Relaxed point defects in TiTaSbO6 (Cc)

Each is one defect in a periodic cell, named by the atoms that it adds and removes. Nearby atoms may have rearranged, and its site needn't be the most stable one. Unless it was free, the lattice is the bulk crystal's, which may come from another functional.

Sb in place of one O atom (O47Sb9Ta8Ti8, charge +2, atomic moments summing to 0.7 μB), loosely relaxed in r2SCAN:
72
Lattice="-8.1445 -2.4236 -5.4913 -8.461 -2.4236 5.5355 -8.3028 7.2708 0.0221" pbc="T T T"
O -11.894 0.216 -4.708
Ta -13.538 1.196 -4.568
Sb -16.55 3.482 -4.215
Ti -10.948 -1.198 -3.653
O -12.942 2.773 -3.563
O -9.482 -0.111 -3.516
O -17.661 2.123 -3.22
O -14.279 0.223 -3.138
O -14.301 5.27 -3.085
Sb -7.183 -0.516 -2.32
O -10.595 2.245 -2.272
O -15.417 2.931 -2.264
O -10.301 -2.409 -2.067
O -11.894 -0.24 -1.888
O -20.229 2.201 -1.923
O -11.905 4.605 -1.939
Ta -13.62 -1.117 -1.838
Ta -13.6 3.667 -1.751
Ta -5.131 1.405 -1.728
Sb -16.605 1.5 -1.473
Sb -8.301 3.771 -1.284
Ti -19.478 3.538 -0.898
Ti -11.087 6.156 -0.871
O -12.954 -2.716 -0.822
Ti -11.079 1.227 -0.848
O -12.975 2.154 -0.764
O -4.586 -0.207 -0.734
O -17.681 -1.975 -0.646
Sb -8.957 -1.725 -0.595
O -9.413 5.235 -0.477
O -14.317 -0.208 -0.352
O -9.464 0.256 -0.448
O -6.142 2.256 -0.424
O -17.785 2.77 -0.435
O -14.319 4.717 -0.391
O -22.62 2.186 -0.318
O -15.458 -2.783 0.4
O -10.568 2.597 0.431
O -10.723 -2.242 0.463
O -18.845 0.088 0.546
O -2.24 0.112 0.522
O -15.468 2.047 0.52
O -7.201 4.454 0.469
O -7.066 -0.301 0.558
Ta -13.637 -3.596 0.839
O -20.252 2.711 0.82
O -11.969 5.098 0.837
O -11.962 0.302 0.878
Sb -16.795 -1.233 1.036
Ta -5.393 -1.218 0.974
Ta -13.716 1.152 0.986
Sb -8.33 0.991 1.358
Sb -16.651 3.308 1.517
Ti -11.182 3.593 1.775
Ti -11.195 -1.248 1.909
O -13.032 -2.097 1.991
O -4.649 0.25 2.029
Ti -19.473 1.097 1.977
O -13.018 2.715 1.98
O -9.416 -0.485 2.196
O -14.399 0.187 2.443
O -17.796 1.914 2.369
O -14.468 5.011 2.385
O -10.697 -2.554 3.247
O -7.246 0.423 3.199
O -10.65 2.382 3.219
O -15.552 2.717 3.302
O -11.912 -0.187 3.577
Ta -13.835 3.656 3.691
Sb -8.4 -1.013 4.034
Ti -11.234 1.41 4.577
O -13.092 2.145 4.718

Sb in place of one O atom (O47Sb9Ta8Ti8, charge +4, atomic moments summing to 0.7 μB), loosely relaxed in r2SCAN:
72
Lattice="-8.1445 -2.4236 -5.4913 -8.461 -2.4236 5.5355 -8.3028 7.2708 0.0221" pbc="T T T"
O -11.854 0.249 -4.7
Ta -13.569 1.178 -4.572
Sb -16.551 3.481 -4.232
Ti -10.988 -1.198 -3.718
O -12.925 2.765 -3.558
O -9.378 -0.35 -3.32
O -17.653 2.111 -3.242
O -14.283 0.225 -3.13
O -14.243 5.18 -3.099
O -10.566 2.269 -2.295
O -15.392 2.913 -2.26
O -10.502 -2.48 -2.155
O -11.907 -0.223 -1.883
O -20.25 2.17 -1.949
O -11.884 4.594 -1.948
Ta -13.63 -1.101 -1.798
Ta -13.556 3.577 -1.838
Sb -6.798 -0.828 -1.741
Sb -16.609 1.502 -1.476
Sb -8.315 3.791 -1.333
Sb -9.248 -1.669 -0.876
Ti -11.091 1.273 -0.879
Ti -11.073 6.15 -0.931
O -12.966 -2.706 -0.794
O -4.617 -0.207 -0.777
Ti -19.557 3.429 -0.842
O -12.972 2.158 -0.735
O -14.35 4.902 -0.581
O -17.679 -1.96 -0.534
O -9.51 0.272 -0.451
O -17.768 2.838 -0.476
O -9.414 5.247 -0.493
O -6.104 2.248 -0.414
O -14.358 -0.193 -0.344
O -22.633 2.238 -0.341
O -10.669 -2.216 0.427
O -10.557 2.585 0.43
O -7.183 4.473 0.443
O -7.032 -0.343 0.459
O -2.292 0.118 0.464
O -15.457 2.084 0.511
O -15.462 -2.735 0.59
O -18.81 0.144 0.55
Ta -13.73 -3.546 0.846
O -20.257 2.72 0.821
O -11.993 5.062 0.801
O -11.986 0.284 0.882
Ta -13.739 1.158 0.998
Ta -5.314 -1.233 1.055
Sb -16.881 -1.36 1.231
Sb -8.29 0.975 1.309
Sb -16.644 3.371 1.462
Ti -11.157 3.559 1.788
Ti -11.186 -1.206 1.882
O -13.026 -2.083 2.027
O -4.67 0.273 2.022
Ti -19.448 1.17 1.959
O -13.019 2.687 1.999
O -9.412 -0.451 2.214
O -17.793 1.993 2.345
O -14.482 4.975 2.348
O -14.447 0.161 2.442
O -10.674 -2.522 3.221
O -7.234 0.401 3.176
O -10.611 2.386 3.225
O -15.572 2.747 3.262
O -11.858 -0.139 3.578
Ta -13.867 3.629 3.708
Ta -13.525 -0.943 3.767
Sb -8.465 -0.98 4.007
Ti -11.202 1.464 4.612
O -13.079 2.157 4.73

Sb in place of one Ti atom (O48Sb9Ta8Ti7, charge +1), loosely relaxed in r2SCAN:
72
Lattice="-8.1445 -2.4236 -5.4913 -8.461 -2.4236 5.5355 -8.3028 7.2708 0.0221" pbc="T T T"
O -11.821 0.261 -4.656
Ta -13.531 1.182 -4.527
Sb -16.513 3.396 -4.123
Ti -11.026 -1.296 -3.686
O -12.875 2.726 -3.537
O -9.348 -0.403 -3.217
O -17.638 2.008 -3.192
O -14.275 0.208 -3.112
O -14.269 5.048 -3.105
O -10.535 -2.593 -2.318
O -7.101 0.364 -2.279
O -10.53 2.25 -2.32
O -15.402 2.808 -2.259
O -11.899 -0.255 -1.876
O -11.896 4.572 -1.858
Ta -13.609 -1.158 -1.789
Ta -5.411 1.218 -1.771
O -20.202 2.164 -1.838
Ta -13.622 3.68 -1.773
Sb -8.349 -0.999 -1.395
Sb -16.614 1.444 -1.386
Sb -8.28 3.88 -1.401
Ti -11.098 1.301 -0.924
Ti -19.394 3.74 -0.88
Ti -11.097 6.106 -0.891
O -12.958 -2.708 -0.765
O -4.657 -0.301 -0.81
O -12.963 2.115 -0.775
O -9.424 0.408 -0.46
O -9.423 5.24 -0.454
O -17.721 -2.026 -0.436
O -6.061 2.209 -0.357
O -17.724 2.828 -0.443
O -14.347 -0.206 -0.347
O -22.656 2.205 -0.338
O -14.352 4.634 -0.341
O -10.536 -2.232 0.43
O -2.317 0.173 0.412
O -10.621 2.615 0.435
O -15.481 -2.807 0.497
O -7.172 -0.38 0.468
O -18.914 0.18 0.463
O -15.489 2.038 0.517
O -7.165 4.467 0.474
Ta -13.71 -3.734 0.945
O -11.957 0.276 0.883
O -20.271 2.703 0.922
O -11.969 5.125 0.875
Ta -5.404 -1.26 0.958
Ta -13.756 1.184 0.962
Sb -16.711 -1.445 1.361
Sb -8.354 0.99 1.354
Sb -16.709 3.424 1.379
Ti -11.178 3.564 1.829
Sb -11.238 -1.245 1.924
Ti -19.47 1.144 1.871
O -13.042 -2.132 1.965
O -4.741 0.301 1.953
O -13.045 2.729 1.963
O -9.493 -0.397 2.302
O -17.801 2.022 2.318
O -14.39 0.198 2.418
O -14.432 5.061 2.413
O -10.65 -2.647 3.188
O -7.26 0.393 3.226
O -10.715 2.234 3.197
O -15.561 2.824 3.251
O -12.023 -0.337 3.579
Ta -13.758 3.67 3.706
Sb -8.402 -0.981 4.155
Ti -11.255 1.308 4.613
O -13.121 2.101 4.715

Sb in place of one Ti atom (O48Sb9Ta8Ti7, charge -1), loosely relaxed in r2SCAN:
72
Lattice="-8.1445 -2.4236 -5.4913 -8.461 -2.4236 5.5355 -8.3028 7.2708 0.0221" pbc="T T T"
O -11.832 0.276 -4.603
Ta -13.554 1.169 -4.536
Sb -16.537 3.397 -4.104
Ti -11.024 -1.287 -3.682
O -12.896 2.742 -3.555
O -9.357 -0.387 -3.221
O -17.641 1.982 -3.192
O -14.38 4.984 -3.166
O -14.249 0.23 -3.061
O -10.522 -2.643 -2.369
O -10.55 2.294 -2.308
O -15.438 2.806 -2.269
O -7.204 0.48 -2.227
O -11.854 -0.266 -1.856
O -20.208 2.124 -1.862
O -11.943 4.618 -1.883
Ta -13.559 -1.151 -1.754
Ta -5.346 1.261 -1.777
Ta -13.651 3.711 -1.806
Sb -8.343 -0.949 -1.382
Sb -16.543 1.352 -1.424
Sb -8.311 3.894 -1.413
Ti -11.121 1.352 -0.858
O -13.026 2.16 -0.85
Ti -19.358 3.664 -0.936
Ti -11.105 6.134 -0.904
O -4.665 -0.284 -0.77
O -12.867 -2.681 -0.703
O -17.735 2.64 -0.49
O -17.713 -2.021 -0.449
O -9.458 0.407 -0.403
O -22.683 2.234 -0.366
O -14.366 4.66 -0.351
O -9.436 5.236 -0.441
O -14.321 -0.247 -0.311
O -6.105 2.215 -0.321
O -10.208 -2.475 0.325
O -2.321 0.212 0.4
O -15.508 1.99 0.413
O -10.61 2.705 0.412
O -15.484 -2.793 0.504
O -7.155 -0.358 0.468
O -18.934 0.162 0.472
O -7.185 4.476 0.5
O -11.99 0.539 0.758
O -20.27 2.713 0.919
O -11.975 5.131 0.909
Ta -13.711 -3.723 0.973
Ta -5.394 -1.262 0.963
Ta -13.744 1.22 0.961
Sb -16.777 3.399 1.237
Sb -16.675 -1.432 1.4
Sb -8.295 0.999 1.389
Sb -11.103 -1.344 1.761
Ti -19.488 1.119 1.875
O -13.083 2.778 1.95
Ti -11.189 3.572 1.865
O -4.734 0.303 1.972
O -13.285 -2.249 2.111
O -9.336 -0.429 2.312
O -17.806 2.021 2.288
O -14.393 0.229 2.42
O -14.444 5.087 2.426
O -10.56 -2.718 3.218
O -10.733 2.208 3.18
O -7.195 0.393 3.259
O -15.549 2.793 3.267
Ta -13.808 3.658 3.713
O -12.101 -0.266 3.751
Sb -8.389 -0.987 4.157
Ti -11.259 1.278 4.621
O -13.139 2.125 4.741

Sb in place of one Ta atom (O48Sb9Ta7Ti8, charge -2), loosely relaxed in r2SCAN:
72
Lattice="-8.1445 -2.4236 -5.4913 -8.461 -2.4236 5.5355 -8.3028 7.2708 0.0221" pbc="T T T"
O -11.911 0.197 -4.722
Ta -13.608 1.153 -4.563
Sb -16.575 3.486 -4.116
Ti -11.06 -1.305 -3.703
O -12.897 2.733 -3.542
O -9.398 -0.398 -3.253
O -17.615 2.038 -3.195
O -14.279 0.247 -3.052
O -14.244 5.101 -3.065
O -10.548 -2.61 -2.33
O -7.233 0.412 -2.332
O -10.547 2.21 -2.309
O -15.412 2.851 -2.254
O -11.897 -0.278 -1.888
O -11.866 4.518 -1.852
Ta -13.61 -1.163 -1.782
O -20.195 2.143 -1.812
Ta -13.613 3.668 -1.796
Sb -5.402 1.316 -1.735
Sb -8.338 -0.981 -1.444
Sb -16.589 1.453 -1.394
Sb -8.268 3.89 -1.316
Ti -11.102 1.288 -0.898
Ti -19.379 3.745 -0.857
Ti -11.13 6.11 -0.936
O -12.963 -2.736 -0.805
O -12.968 2.106 -0.798
O -4.591 -0.558 -0.74
O -17.706 -2.036 -0.466
O -9.423 0.382 -0.463
O -17.722 2.806 -0.444
O -9.415 5.287 -0.408
O -14.346 -0.244 -0.328
O -22.635 2.213 -0.316
O -6.411 2.383 -0.26
O -14.351 4.547 -0.306
O -10.599 -2.236 0.419
O -7.128 -0.391 0.427
O -2.318 0.184 0.414
O -15.478 -2.818 0.498
O -18.916 0.142 0.514
O -15.47 2.037 0.489
O -10.599 2.589 0.451
O -7.182 4.615 0.506
O -11.962 0.272 0.837
Ta -5.361 -1.312 0.93
O -20.269 2.695 0.918
Ta -13.683 -3.665 0.98
Ta -13.691 1.154 0.983
O -11.941 5.062 0.993
Sb -8.322 0.959 1.327
Sb -16.694 -1.442 1.363
Sb -16.669 3.368 1.41
O -12.995 -2.108 1.881
Ti -11.193 -1.268 1.876
O -4.767 0.285 1.943
Ti -19.483 1.113 1.868
Ti -11.148 3.537 1.875
O -13.009 2.696 1.992
O -9.406 -0.471 2.237
O -17.802 2.005 2.331
O -14.509 0.301 2.406
O -14.445 5.01 2.412
O -10.692 -2.612 3.188
O -7.238 0.379 3.223
O -10.601 2.327 3.251
O -15.57 2.818 3.274
O -11.802 -0.137 3.472
Ta -13.757 3.695 3.739
Sb -8.451 -0.987 4.086
Ti -11.265 1.252 4.548
O -13.133 2.09 4.712

Sb in place of one Ta atom (O48Sb9Ta7Ti8, charge -1, atomic moments summing to 0.9 μB), loosely relaxed in r2SCAN:
72
Lattice="-8.1445 -2.4236 -5.4913 -8.461 -2.4236 5.5355 -8.3028 7.2708 0.0221" pbc="T T T"
O -11.822 0.251 -4.64
Ta -13.556 1.121 -4.581
Sb -16.533 3.404 -4.147
Ti -11.017 -1.299 -3.663
O -12.888 2.71 -3.548
O -9.327 -0.394 -3.214
O -17.636 2.023 -3.192
O -14.277 0.214 -3.099
O -14.272 5.061 -3.106
O -10.529 -2.59 -2.309
O -7.115 0.403 -2.272
O -10.532 2.238 -2.307
O -15.407 2.817 -2.251
O -11.895 -0.266 -1.868
Sb -5.336 1.244 -1.862
O -11.896 4.569 -1.859
Ta -13.607 -1.154 -1.789
O -20.205 2.146 -1.839
Ta -13.613 3.673 -1.808
Sb -8.295 -0.98 -1.389
Sb -16.599 1.448 -1.38
Sb -8.295 3.87 -1.399
Ti -11.095 1.302 -0.894
Ti -19.39 3.736 -0.867
Ti -11.118 6.139 -0.905
O -12.979 -2.722 -0.776
O -4.657 -0.311 -0.8
O -12.972 2.121 -0.78
O -9.418 0.392 -0.451
O -9.415 5.248 -0.453
O -17.719 -2.038 -0.45
O -6.104 2.209 -0.359
O -17.719 2.817 -0.436
O -14.335 4.63 -0.356
O -14.353 -0.214 -0.346
O -22.66 2.208 -0.323
O -10.648 -2.246 0.443
O -2.297 0.18 0.431
O -10.612 2.608 0.441
O -15.481 -2.808 0.499
O -7.172 -0.391 0.474
O -18.926 0.163 0.477
O -15.48 2.03 0.506
O -7.18 4.468 0.479
Ta -5.385 -1.268 0.939
O -11.971 0.287 0.876
O -20.284 2.698 0.917
O -11.967 5.126 0.905
Ta -13.699 -3.696 0.955
Ta -13.687 1.158 0.967
Sb -16.703 -1.44 1.341
Sb -8.356 0.981 1.356
Sb -16.676 3.391 1.39
Ti -11.165 -1.282 1.889
Ti -19.493 1.11 1.866
Ti -11.176 3.546 1.868
O -13.071 -2.115 2.001
O -4.74 0.299 1.957
O -13.052 2.729 1.971
O -9.459 -0.408 2.297
O -17.798 2.013 2.32
O -14.447 0.239 2.426
O -14.432 5.054 2.405
O -10.687 -2.606 3.201
O -7.249 0.395 3.231
O -10.696 2.249 3.202
O -15.572 2.825 3.254
O -12.021 -0.277 3.606
Ta -13.767 3.688 3.72
Sb -8.439 -0.984 4.099
Ti -11.285 1.26 4.59
O -13.136 2.112 4.718

Ta in place of one Ti atom (O120Sb20Ta21Ti19, charge +1), loosely relaxed in r2SCAN:
180
Lattice="7.9863 2.4236 11.0047 -8.6193 2.4236 11.049 -0.3165 -9.6945 11.0268" pbc="T T T"
Sb -0.141 -3.403 4.102
O -1.271 -2.024 5.036
O 2.1 -0.21 5.124
O -2.474 0.171 5.933
O 0.97 -2.817 5.969
Ta 2.739 1.164 6.45
Sb -0.222 -1.449 6.85
Ti -3.028 1.122 7.327
O -4.901 0.299 7.462
O -1.354 -2.828 7.791
O 2.018 0.211 7.884
O 0.887 -2.033 8.722
O -2.559 -0.187 8.691
O -3.908 -2.697 9.144
O 4.393 -0.269 9.12
Ta 2.676 -1.166 9.201
Ta -5.632 1.24 9.208
Sb -0.306 -8.251 9.603
Sb -0.319 -3.394 9.594
Sb -0.303 1.442 9.611
Ti -3.112 -1.14 10.087
Ti 5.19 1.289 10.066
O 3.325 -2.728 10.205
O -4.98 -0.306 10.22
O 3.325 2.119 10.204
O -1.433 -6.871 10.543
O -1.433 -2.018 10.549
O 1.954 -5.057 10.641
O 1.947 -0.217 10.639
O -6.364 2.2 10.649
O -2.633 -4.674 11.448
O 0.809 -7.668 11.473
O 0.795 -2.804 11.49
O -2.639 0.174 11.451
O 0.812 2.023 11.479
O -3.99 -2.157 11.899
O 4.317 0.265 11.882
Ta 2.539 -3.655 11.955
Ta -5.706 -1.258 11.984
Ta 2.597 1.156 11.96
Sb -0.397 -6.308 12.35
Sb -0.407 -1.433 12.378
Ti -3.193 -3.716 12.839
Ti 5.112 -1.292 12.824
Ti -3.188 1.133 12.845
O -5.054 -4.545 12.98
O 3.242 -2.122 12.953
O -5.056 0.305 12.98
O 3.243 2.724 12.959
O -1.511 -7.683 13.305
O -1.516 -2.827 13.306
O 6.793 -0.415 13.286
O -1.506 2.012 13.305
O 1.872 -4.637 13.401
O -6.434 -2.212 13.419
O 1.864 0.208 13.397
O -6.438 2.632 13.416
O 0.723 -6.893 14.237
O -2.713 -5.029 14.202
O 5.573 -2.618 14.189
O 0.724 -2.03 14.232
O -2.714 -0.179 14.207
O 5.588 2.239 14.185
O 0.73 2.813 14.236
O -7.572 0.387 14.261
O 4.233 -5.149 14.613
O 4.234 -0.279 14.636
O -4.065 -7.544 14.659
Ta 2.461 -6.024 14.744
Ta -5.77 -3.581 14.741
O -4.059 -2.691 14.659
Ta 2.513 -1.168 14.715
Ta -5.79 1.254 14.741
O -4.068 2.153 14.665
Sb -0.482 -8.26 15.125
Sb -0.47 -3.392 15.126
Sb -0.46 1.441 15.122
Ti -3.265 -5.983 15.595
Ti 5.032 -3.551 15.6
Ti -3.266 -1.13 15.605
Ti 5.035 1.278 15.576
O 3.165 -7.572 15.716
O -5.132 -5.15 15.739
O 3.162 -2.737 15.713
O -5.134 -0.302 15.74
O 3.169 2.118 15.717
O -1.59 -6.869 16.061
O -1.588 -2.013 16.065
O -1.591 2.817 16.066
O 1.764 -5.06 16.168
O -6.512 -2.633 16.174
O 1.784 -0.217 16.152
O 5.505 -2.244 16.944
O 0.646 -7.664 16.993
O -2.794 -4.667 16.959
O 0.652 -2.813 16.996
O -2.797 0.185 16.965
O 0.651 2.03 16.991
O -4.141 -7.007 17.415
O 4.15 -4.581 17.386
O -4.142 -2.153 17.417
O 4.157 0.265 17.393
O -4.148 2.699 17.406
Ta -5.847 -6.113 17.497
Ta 2.434 -3.677 17.485
Ta -5.864 -1.262 17.497
Ta 2.435 1.154 17.467
Sb -0.547 -6.299 17.889
Sb -0.539 -1.447 17.884
Sb -0.537 3.393 17.887
Ti 4.949 -6.137 18.337
Ti 4.949 -1.284 18.342
Ti -3.345 -3.71 18.351
Ti -3.35 1.141 18.358
O 3.084 -6.968 18.47
O -5.214 -4.542 18.492
O 3.088 -2.12 18.475
O -5.213 0.305 18.493
O -1.667 -7.687 18.817
O 6.633 -5.249 18.795
O -1.666 -2.829 18.821
O -1.67 2.021 18.822
O -6.594 -7.062 18.927
O 1.703 -4.635 18.914
O -6.592 -2.213 18.934
O 1.709 0.21 18.91
O 5.426 -7.446 19.699
O 0.571 -6.883 19.748
O -2.875 -5.041 19.708
O 5.431 -2.602 19.698
O -2.866 -0.175 19.717
O 0.571 2.809 19.745
O -7.733 -4.455 19.768
O 0.573 -2.03 19.75
O 4.075 -5.119 20.145
O -4.227 -7.554 20.161
Ta 2.356 -6.015 20.233
Ta -5.936 -3.588 20.25
O -4.218 -2.694 20.179
Ta 2.356 -1.163 20.236
Sb -0.623 -3.393 20.638
Sb -0.627 1.447 20.641
Ti -3.432 -6.017 21.079
Ti 4.872 -3.562 21.088
Ti -3.424 -1.123 21.107
O -5.289 -5.156 21.246
O 3.011 -2.726 21.229
O -1.75 -6.874 21.569
O -1.744 -2.013 21.585
O -1.749 2.828 21.576
O 1.627 -5.059 21.666
O 1.622 -0.213 21.67
O 5.347 -7.095 22.456
O -2.948 -4.672 22.45
O 0.5 -2.812 22.51
O -2.953 0.177 22.478
O 0.491 2.03 22.507
O -4.303 -7.001 22.926
O 4.003 -4.581 22.906
O -4.31 -2.147 22.936
Ta -6.037 -6.143 22.985
Ta 2.286 -3.691 22.988
Sb -0.688 -6.313 23.395
Sb -0.654 -1.423 23.391
Sb -0.706 3.392 23.397
Ti 4.791 -6.143 23.85
Ta -3.517 -3.688 23.904
O -5.377 -4.548 24
O -1.81 -2.801 24.33
O 1.551 -4.639 24.423
O -3.023 -5.046 25.25
O 0.423 -2.024 25.267
Ta 2.204 -6.015 25.744
Sb -0.717 -3.387 26.214
Ti -3.594 -6.018 26.673
O -1.902 -2.018 27.097
O 1.467 -5.049 27.174
O -3.114 -4.679 27.995
O 0.336 -2.804 28.025
Sb -0.863 -1.431 28.923

Ti in place of one Ta atom (O120Sb20Ta19Ti21, charge -1), relaxed in r2SCAN:
180
Lattice="7.9863 2.4236 11.0047 -8.6193 2.4236 11.049 -0.3165 -9.6945 11.0268" pbc="T T T"
Sb -0.152 -3.403 4.094
O -1.273 -2.022 5.031
O 2.104 -0.212 5.112
O -2.486 0.176 5.941
O 0.967 -2.816 5.964
Ta 2.77 1.183 6.412
Sb -0.227 -1.452 6.856
Ti -3.04 1.133 7.334
O -4.9 0.301 7.462
O -1.352 -2.837 7.784
O 2.04 0.211 7.858
O 0.883 -2.029 8.719
O -2.559 -0.183 8.694
O -3.908 -2.699 9.141
O 4.4 -0.268 9.12
Ta 2.677 -1.155 9.191
Ta -5.628 1.268 9.232
Sb -0.303 -8.232 9.624
Sb -0.305 -3.403 9.605
Sb -0.305 1.45 9.611
Ti -3.113 -1.142 10.085
Ti 5.192 1.289 10.07
O 3.324 -2.719 10.191
O -4.976 -0.305 10.221
O 3.327 2.124 10.2
O -1.431 -2.023 10.542
O -1.422 -6.859 10.554
O 1.945 -5.059 10.638
O 1.941 -0.203 10.627
O -6.356 2.218 10.661
O -2.643 -4.663 11.45
O -2.637 0.174 11.449
O 0.818 -7.66 11.485
O 0.807 -2.821 11.48
O 0.806 2.037 11.481
O -3.984 -2.158 11.9
O 4.314 0.27 11.878
Ta 2.583 -3.705 11.986
Ta -5.706 -1.272 11.969
Ta 2.597 1.163 11.954
Sb -0.33 -6.293 12.425
Sb -0.384 -1.46 12.368
Ti -3.192 -3.717 12.847
Ti 5.11 -1.296 12.82
Ti -3.196 1.133 12.839
O -5.058 -4.547 12.976
O 3.244 -2.116 12.953
O -5.058 0.294 12.973
O 3.246 2.727 12.954
O -1.502 -7.673 13.311
O -1.507 -2.837 13.305
O 6.793 -0.407 13.282
O -1.513 2.019 13.3
O 1.884 -4.646 13.406
O -6.438 -2.219 13.409
O 1.863 0.211 13.389
O -6.447 2.623 13.411
O 0.742 -6.865 14.231
O -2.717 -5.032 14.21
O 5.585 -2.61 14.171
O 0.731 -2.038 14.233
O -2.718 -0.183 14.206
O 5.584 2.242 14.186
O 0.725 2.817 14.235
O -7.575 0.383 14.255
O 4.233 -5.121 14.625
O 4.237 -0.271 14.633
O -4.069 2.152 14.648
O -4.065 -7.543 14.658
Ti 2.522 -5.996 14.727
Ta -5.787 -3.593 14.733
O -4.068 -2.698 14.656
Ta 2.522 -1.165 14.711
Ta -5.783 1.257 14.73
Sb -0.423 -8.225 15.125
Sb -0.45 -3.414 15.124
Sb -0.476 1.459 15.128
Ti 5.016 -3.609 15.539
Ti -3.264 -5.99 15.605
Ti -3.267 -1.142 15.599
Ti 5.034 1.287 15.58
O 3.178 -7.565 15.718
O -5.135 -5.151 15.735
O 3.171 -2.723 15.707
O -5.134 -0.307 15.733
O 3.165 2.119 15.709
O -1.585 -6.865 16.065
O 1.814 -5.066 16.12
O -1.586 -2.03 16.055
O 1.782 -0.211 16.142
O -1.599 2.834 16.063
O -6.518 -2.635 16.167
O 5.502 -2.263 16.931
O 0.65 -7.659 17.001
O -2.798 -4.673 16.968
O 0.648 -2.828 16.985
O -2.793 0.172 16.961
O 0.649 2.033 16.989
O -4.146 -7.003 17.415
O 4.172 -4.586 17.39
Ta 2.437 -3.73 17.428
O -4.146 -2.158 17.412
O 4.154 0.264 17.385
O -4.141 2.689 17.413
Ta -5.868 -6.109 17.492
Ta -5.865 -1.261 17.49
Ta 2.439 1.16 17.469
Sb -0.543 -6.297 17.884
Sb -0.537 -1.459 17.876
Sb -0.55 3.402 17.867
Ti 4.962 -6.137 18.336
Ti 4.946 -1.315 18.315
Ti -3.352 -3.715 18.361
Ti -3.346 1.134 18.354
O 3.096 -6.968 18.474
O -5.217 -4.545 18.491
O 3.084 -2.137 18.456
O -5.213 0.302 18.485
O -1.67 -7.677 18.82
O 6.638 -5.253 18.796
O -1.669 -2.831 18.816
O -1.665 2.019 18.813
O -6.594 -7.059 18.928
O 1.709 -4.647 18.893
O -6.595 -2.211 18.926
O 1.705 0.205 18.899
O 5.433 -7.451 19.706
O -2.878 -5.021 19.729
O 5.432 -2.611 19.696
O 0.568 -2.04 19.744
O -2.876 -0.179 19.716
O 0.572 2.816 19.749
O 0.572 -6.883 19.751
O -7.73 -4.452 19.771
O -4.224 -7.54 20.174
Ta 2.364 -6.009 20.221
O 4.08 -5.117 20.152
O -4.228 -2.695 20.167
Ta 2.369 -1.181 20.208
Ta -5.948 -3.588 20.253
Sb -0.628 -3.397 20.639
Sb -0.619 1.452 20.632
Ti -3.43 -5.971 21.131
Ti 4.893 -3.565 21.096
Ti -3.444 -1.128 21.111
O 3.011 -2.732 21.225
O -5.299 -5.15 21.251
O -1.747 -6.863 21.576
O -1.754 -2.017 21.571
O 1.637 -0.216 21.647
O -1.744 2.828 21.575
O 1.626 -5.057 21.657
O 5.351 -7.091 22.461
O -2.975 -4.668 22.494
O 0.489 -2.816 22.504
O -2.952 0.183 22.471
O 0.492 2.028 22.506
O -4.307 -7.008 22.927
O 4 -4.579 22.908
O -4.302 -2.145 22.919
Ta -6.018 -6.088 23.031
Ta 2.281 -3.687 22.976
Sb -0.706 -6.291 23.396
Sb -0.71 -1.457 23.392
Sb -0.696 3.397 23.396
Ti 4.806 -6.13 23.855
Ti -3.553 -3.706 23.898
O -5.364 -4.552 24.008
O -1.833 -2.83 24.334
O 1.55 -4.637 24.415
O -3.014 -5.019 25.239
O 0.413 -2.036 25.258
Ta 2.201 -6.013 25.735
Sb -0.786 -3.407 26.135
Ti -3.622 -5.954 26.62
O -1.904 -2.026 27.078
O 1.473 -5.059 27.172
O -3.093 -4.668 27.999
O 0.334 -2.818 28.018
Sb -0.865 -1.454 28.899
